Relaxed crystal structures

BiScO3 (Pnma), relaxed in r2SCAN:
{"group": "Pnma", "cell": {"a": 5.805, "b": 16.223, "c": 11.64}, "sites": [["Bi", "4c", 0.1879, 0.25, 0.1197], ["Bi", "4c", 0.3075, 0.25, 0.642], ["Bi", "8d", 0.1803, 0.0182, 0.1248], ["Sc", "8d", 0.2295, 0.1244, 0.3792], ["Sc", "8d", 0.2491, 0.1227, 0.877], ["O", "4c", 0.1693, 0.25, 0.9249], ["O", "4c", 0.3147, 0.25, 0.4002], ["O", "8d", 0.0248, 0.5923, 0.0059], ["O", "8d", 0.0274, 0.6574, 0.2454], ["O", "8d", 0.0493, 0.6129, 0.5204], ["O", "8d", 0.0706, 0.1353, 0.2183], ["O", "8d", 0.2069, 0.0003, 0.8302]]}

BiScO3 (Pca21), relaxed in r2SCAN:
{"group": "Pca2_1", "cell": {"a": 5.797, "b": 5.636, "c": 16.685}, "sites": [["Bi", "4a", 0.6761, 0.2573, 0.03], ["Bi", "4a", 0.8045, 0.2431, 0.2779], ["Sc", "4a", 0.239, 0.2463, 0.1372], ["Sc", "4a", 0.2531, 0.2527, 0.3859], ["O", "4a", 0.2856, 0.3293, 0.0053], ["O", "4a", 0.2047, 0.1548, 0.2567], ["O", "4a", 0.0567, 0.5601, 0.139], ["O", "4a", 0.0318, 0.5428, 0.3517], ["O", "4a", 0.4663, 0.9691, 0.1027], ["O", "4a", 0.4203, 0.9271, 0.3879]]}
